Relaxed structures from a DFT study of benzotriazole adsorbed on bare Ge(100), with buckled dimers (p(2×2))

They can include metastable forms and reference structures, such as a clean host or a free molecule. Learned potentials proposed many of the starting structures, and made any amorphous part.

A slab (C6Ge56H21N3), relaxed in r2SCAN+rVV10 with the first 32 atoms held:
86
Lattice="11.3135 0 0 0 11.3135 0 0 0 31" pbc="T T F"
H 3.683 0.842 5.007
H 9.322 0.855 5
H 4.815 1.974 5.007
H 10.459 1.992 5
H 0.855 3.665 5
H 6.498 3.683 5.007
H 1.992 4.802 5
H 7.63 4.815 5.007
H 3.665 6.511 5
H 9.34 6.498 5.007
H 4.802 7.649 5
H 10.472 7.63 5.007
H 0.842 9.34 5.007
H 6.511 9.322 5
H 1.974 10.472 5.007
H 7.649 10.459 5
Ge 2.828 0 5.938
Ge 8.485 0 5.938
Ge 0 2.828 5.938
Ge 5.657 2.828 5.938
Ge 2.828 5.657 5.938
Ge 8.485 5.657 5.938
Ge 0 8.485 5.938
Ge 5.657 8.485 5.938
Ge 1.414 1.414 7.353
Ge 7.071 1.414 7.353
Ge 4.243 4.243 7.353
Ge 9.899 4.243 7.353
Ge 1.414 7.071 7.353
Ge 7.071 7.071 7.353
Ge 4.243 9.899 7.353
Ge 9.899 9.899 7.353
Ge 11.305 0.017 8.754
Ge 8.529 2.785 8.764
Ge 2.785 2.873 8.76
Ge 0.01 5.647 8.763
Ge 5.643 5.662 8.757
Ge 2.872 8.44 8.763
Ge 8.443 8.527 8.758
Ge 5.668 11.303 8.762
Ge 4.224 1.438 10.081
Ge 7.088 4.226 10.08
Ge 9.876 7.093 10.081
Ge 1.434 9.89 10.07
Ge 9.931 1.396 10.267
Ge 1.395 4.259 10.267
Ge 4.262 7.039 10.265
Ge 7.056 9.917 10.261
Ge 0.015 8.493 11.441
Ge 5.661 2.824 11.472
Ge 8.495 5.634 11.455
Ge 2.835 11.312 11.463
Ge 0.005 2.833 11.737
Ge 2.82 5.653 11.734
Ge 5.676 8.459 11.711
Ge 8.509 11.298 11.717
Ge 7.139 1.565 13.05
Ge 9.751 4.248 13.034
Ge 1.399 7.236 13.009
Ge 4.101 9.838 13.034
Ge 1.563 1.42 13.066
Ge 4.22 4.087 13.074
Ge 7.245 7.084 13.053
Ge 9.871 9.715 13.06
Ge 5.027 0.634 13.82
Ge 6.374 4.947 13.836
Ge 0.701 10.584 13.834
Ge 10.672 6.295 14.047
Ge 3.338 2.298 14.611
Ge 2.395 8.895 14.63
Ge 8.076 3.275 14.652
Ge 8.906 8.045 14.698
N 0.857 4.456 15.636
N 0.242 5.6 15.758
H 2.351 3.552 16.592
N 1.701 4.346 16.649
C 0.696 6.268 16.871
H 10.933 8.143 16.957
C 0.374 7.513 17.412
C 1.672 5.444 17.455
C 1.064 7.883 18.547
C 2.376 5.823 18.597
H 3.136 5.193 19.038
H 0.856 8.843 19.002
C 2.049 7.057 19.124
H 2.568 7.405 20.009

A slab (C6Ge56H21N3), relaxed in r2SCAN+rVV10 with the first 32 atoms held:
86
Lattice="11.3135 0 0 0 11.3135 0 0 0 31" pbc="T T F"
H 3.683 0.842 5.007
H 9.322 0.855 5
H 4.815 1.974 5.007
H 10.459 1.992 5
H 0.855 3.665 5
H 6.498 3.683 5.007
H 1.992 4.802 5
H 7.63 4.815 5.007
H 3.665 6.511 5
H 9.34 6.498 5.007
H 4.802 7.649 5
H 10.472 7.63 5.007
H 0.842 9.34 5.007
H 6.511 9.322 5
H 1.974 10.472 5.007
H 7.649 10.459 5
Ge 2.828 0 5.938
Ge 8.485 0 5.938
Ge 0 2.828 5.938
Ge 5.657 2.828 5.938
Ge 2.828 5.657 5.938
Ge 8.485 5.657 5.938
Ge 0 8.485 5.938
Ge 5.657 8.485 5.938
Ge 1.414 1.414 7.353
Ge 7.071 1.414 7.353
Ge 4.243 4.243 7.353
Ge 9.899 4.243 7.353
Ge 1.414 7.071 7.353
Ge 7.071 7.071 7.353
Ge 4.243 9.899 7.353
Ge 9.899 9.899 7.353
Ge 11.299 0.005 8.756
Ge 8.529 2.782 8.763
Ge 2.786 2.87 8.757
Ge 0.011 5.646 8.762
Ge 5.649 5.673 8.754
Ge 2.872 8.441 8.764
Ge 8.442 8.528 8.761
Ge 5.667 11.304 8.763
Ge 4.218 1.436 10.079
Ge 7.089 4.23 10.07
Ge 9.88 7.092 10.082
Ge 1.428 9.881 10.078
Ge 9.918 1.38 10.266
Ge 1.397 4.259 10.262
Ge 4.274 7.051 10.266
Ge 7.052 9.915 10.267
Ge 5.672 2.833 11.443
Ge 2.834 11.291 11.45
Ge 8.492 5.65 11.464
Ge 0.004 8.479 11.473
Ge 0.018 2.8 11.713
Ge 2.853 5.639 11.716
Ge 5.661 8.488 11.735
Ge 8.476 11.308 11.735
Ge 7.055 1.576 13.013
Ge 9.754 4.176 13.038
Ge 1.485 7.22 13.049
Ge 4.091 9.906 13.025
Ge 1.589 1.424 13.054
Ge 4.213 4.055 13.061
Ge 7.218 7.073 13.062
Ge 9.877 9.741 13.075
Ge 6.354 4.925 13.834
Ge 10.688 6.284 13.816
Ge 0.717 10.6 13.837
Ge 5.014 0.636 14.044
Ge 8.045 3.235 14.638
Ge 9 7.944 14.602
Ge 2.423 8.931 14.649
Ge 3.25 2.385 14.701
N 6.486 10.065 15.59
N 5.878 11.209 15.746
H 7.93 9.091 16.552
N 7.281 9.887 16.631
C 6.29 0.496 16.911
H 5.233 2.379 17.054
C 5.957 1.713 17.506
C 7.227 10.94 17.493
C 6.597 2.008 18.693
C 7.878 11.242 18.688
H 8.607 10.575 19.128
H 6.377 2.942 19.194
C 7.541 1.134 19.27
H 8.019 1.422 20.197

A slab (C6Ge56H21N3), relaxed in r2SCAN+rVV10 with the first 32 atoms held:
86
Lattice="11.3135 0 0 0 11.3135 0 0 0 31" pbc="T T F"
H 3.683 0.842 5.007
H 9.322 0.855 5
H 4.815 1.974 5.007
H 10.459 1.992 5
H 0.855 3.665 5
H 6.498 3.683 5.007
H 1.992 4.802 5
H 7.63 4.815 5.007
H 3.665 6.511 5
H 9.34 6.498 5.007
H 4.802 7.649 5
H 10.472 7.63 5.007
H 0.842 9.34 5.007
H 6.511 9.322 5
H 1.974 10.472 5.007
H 7.649 10.459 5
Ge 2.828 0 5.938
Ge 8.485 0 5.938
Ge 0 2.828 5.938
Ge 5.657 2.828 5.938
Ge 2.828 5.657 5.938
Ge 8.485 5.657 5.938
Ge 0 8.485 5.938
Ge 5.657 8.485 5.938
Ge 1.414 1.414 7.353
Ge 7.071 1.414 7.353
Ge 4.243 4.243 7.353
Ge 9.899 4.243 7.353
Ge 1.414 7.071 7.353
Ge 7.071 7.071 7.353
Ge 4.243 9.899 7.353
Ge 9.899 9.899 7.353
Ge 11.302 0.01 8.762
Ge 8.527 2.786 8.757
Ge 2.785 2.874 8.763
Ge 0.014 5.651 8.756
Ge 5.647 5.666 8.763
Ge 2.872 8.441 8.76
Ge 8.442 8.529 8.765
Ge 5.665 11.296 8.754
Ge 4.224 1.424 10.069
Ge 7.095 4.22 10.079
Ge 9.884 7.088 10.079
Ge 1.433 9.876 10.081
Ge 9.915 1.396 10.261
Ge 1.395 4.275 10.265
Ge 4.261 7.054 10.266
Ge 7.039 9.918 10.266
Ge 5.642 2.821 11.441
Ge 2.822 0.003 11.462
Ge 8.478 5.678 11.452
Ge 11.31 8.49 11.473
Ge 8.461 0.016 11.717
Ge 11.294 2.855 11.711
Ge 2.837 5.661 11.734
Ge 5.653 8.48 11.735
Ge 1.556 1.475 13.034
Ge 4.258 4.077 13.01
Ge 7.221 7.063 13.028
Ge 9.829 9.748 13.05
Ge 7.1 1.599 13.06
Ge 9.725 4.231 13.053
Ge 1.437 7.227 13.074
Ge 4.095 9.895 13.063
Ge 4.958 0.73 13.832
Ge 10.597 6.367 13.836
Ge 0.627 10.681 13.818
Ge 6.299 5.017 14.043
Ge 3.263 2.417 14.632
Ge 2.317 9.021 14.606
Ge 8.065 3.269 14.7
Ge 8.892 8.037 14.65
N 4.83 6.887 15.617
N 5.425 5.734 15.748
N 4.001 7.029 16.638
H 3.357 7.827 16.569
C 4.971 5.09 16.874
H 6.011 3.194 16.976
C 5.275 3.846 17.429
C 4.018 5.941 17.458
C 4.591 3.507 18.578
C 3.322 5.593 18.614
H 4.785 2.55 19.045
H 2.58 6.245 19.055
C 3.631 4.361 19.156
H 3.116 4.037 20.051

A slab (C6Ge56H21N3), relaxed in r2SCAN+rVV10 with the first 32 atoms held:
86
Lattice="11.3135 0 0 0 11.3135 0 0 0 31" pbc="T T F"
H 3.683 0.842 5.007
H 9.322 0.855 5
H 4.815 1.974 5.007
H 10.459 1.992 5
H 0.855 3.665 5
H 6.498 3.683 5.007
H 1.992 4.802 5
H 7.63 4.815 5.007
H 3.665 6.511 5
H 9.34 6.498 5.007
H 4.802 7.649 5
H 10.472 7.63 5.007
H 0.842 9.34 5.007
H 6.511 9.322 5
H 1.974 10.472 5.007
H 7.649 10.459 5
Ge 2.828 0 5.938
Ge 8.485 0 5.938
Ge 0 2.828 5.938
Ge 5.657 2.828 5.938
Ge 2.828 5.657 5.938
Ge 8.485 5.657 5.938
Ge 0 8.485 5.938
Ge 5.657 8.485 5.938
Ge 1.414 1.414 7.353
Ge 7.071 1.414 7.353
Ge 4.243 4.243 7.353
Ge 9.899 4.243 7.353
Ge 1.414 7.071 7.353
Ge 7.071 7.071 7.353
Ge 4.243 9.899 7.353
Ge 9.899 9.899 7.353
Ge 11.303 0.01 8.762
Ge 8.528 2.785 8.757
Ge 2.785 2.872 8.764
Ge 0.017 5.649 8.754
Ge 5.647 5.667 8.762
Ge 2.871 8.442 8.761
Ge 8.44 8.528 8.764
Ge 5.664 11.297 8.756
Ge 4.223 1.424 10.075
Ge 7.093 4.218 10.075
Ge 9.888 7.089 10.072
Ge 1.434 9.877 10.085
Ge 9.916 1.395 10.263
Ge 1.395 4.273 10.266
Ge 4.259 7.052 10.266
Ge 7.038 9.917 10.267
Ge 5.637 2.829 11.443
Ge 8.487 5.672 11.439
Ge 2.821 0.002 11.473
Ge 11.307 8.49 11.471
Ge 8.46 0.014 11.716
Ge 11.297 2.851 11.715
Ge 2.833 5.66 11.734
Ge 5.651 8.476 11.735
Ge 1.561 1.479 13.05
Ge 4.253 4.085 13.015
Ge 7.231 7.054 13.011
Ge 9.832 9.751 13.05
Ge 7.085 1.589 13.05
Ge 9.717 4.219 13.052
Ge 1.425 7.219 13.069
Ge 4.088 9.88 13.073
Ge 4.948 0.72 13.835
Ge 10.587 6.357 13.835
Ge 0.631 10.68 13.826
Ge 6.293 5.015 14.039
Ge 3.276 2.422 14.644
Ge 8.888 8.034 14.643
Ge 2.303 8.998 14.611
Ge 8.05 3.253 14.69
N 4.507 6.641 15.53
N 5.508 5.838 15.748
H 3.425 7.897 16.624
N 4.176 7.198 16.681
C 5.856 5.864 17.076
H 7.522 4.505 17.315
C 4.974 6.767 17.697
C 6.848 5.201 17.799
C 6.91 5.48 19.149
C 5.038 7.046 19.061
H 4.359 7.741 19.537
H 7.663 4.992 19.755
C 6.023 6.385 19.767
H 6.118 6.565 20.83

A slab (C6Ge56H21N3), relaxed in r2SCAN+rVV10 with the first 32 atoms held:
86
Lattice="11.3135 0 0 0 11.3135 0 0 0 31" pbc="T T F"
H 3.683 0.842 5.007
H 9.322 0.855 5
H 4.815 1.974 5.007
H 10.459 1.992 5
H 0.855 3.665 5
H 6.498 3.683 5.007
H 1.992 4.802 5
H 7.63 4.815 5.007
H 3.665 6.511 5
H 9.34 6.498 5.007
H 4.802 7.649 5
H 10.472 7.63 5.007
H 0.842 9.34 5.007
H 6.511 9.322 5
H 1.974 10.472 5.007
H 7.649 10.459 5
Ge 2.828 0 5.938
Ge 8.485 0 5.938
Ge 0 2.828 5.938
Ge 5.657 2.828 5.938
Ge 2.828 5.657 5.938
Ge 8.485 5.657 5.938
Ge 0 8.485 5.938
Ge 5.657 8.485 5.938
Ge 1.414 1.414 7.353
Ge 7.071 1.414 7.353
Ge 4.243 4.243 7.353
Ge 9.899 4.243 7.353
Ge 1.414 7.071 7.353
Ge 7.071 7.071 7.353
Ge 4.243 9.899 7.353
Ge 9.899 9.899 7.353
Ge 11.307 0.007 8.759
Ge 8.528 2.785 8.76
Ge 2.786 2.871 8.761
Ge 0.009 5.647 8.757
Ge 5.653 5.662 8.762
Ge 2.88 8.437 8.759
Ge 8.434 8.531 8.758
Ge 5.659 11.31 8.763
Ge 4.22 1.441 10.095
Ge 7.089 4.212 10.088
Ge 9.868 7.085 10.069
Ge 1.445 9.877 10.074
Ge 9.92 1.392 10.258
Ge 1.396 4.266 10.258
Ge 4.271 7.047 10.265
Ge 7.04 9.922 10.261
Ge 11.308 8.482 11.435
Ge 5.647 2.838 11.489
Ge 8.477 5.66 11.465
Ge 2.829 11.308 11.48
Ge 8.466 0.012 11.71
Ge 11.311 2.835 11.71
Ge 2.838 5.652 11.717
Ge 5.653 8.489 11.732
Ge 9.728 4.191 13.05
Ge 7.234 7.1 13.045
Ge 1.448 7.228 13.022
Ge 9.886 9.773 13.009
Ge 1.57 1.473 13.058
Ge 7.09 1.565 13.07
Ge 4.22 4.1 13.074
Ge 4.082 9.86 13.082
Ge 10.649 6.317 13.794
Ge 0.697 10.648 13.809
Ge 4.959 0.678 13.875
Ge 6.319 5.014 13.974
Ge 9.004 8.03 14.572
Ge 3.271 2.395 14.672
Ge 8.054 3.251 14.686
Ge 2.338 8.936 14.653
H 7.358 8.773 16.382
H 7.34 5.784 16.477
C 6.288 6.014 16.605
H 5.652 3.973 16.727
C 5.827 7.33 16.748
N 6.408 8.55 16.668
C 5.338 5.01 16.783
N 5.509 9.529 16.92
C 3.991 5.301 17.084
C 4.496 7.624 17.08
H 3.299 4.477 17.203
C 3.556 6.6 17.247
N 4.363 8.988 17.178
H 2.529 6.832 17.5
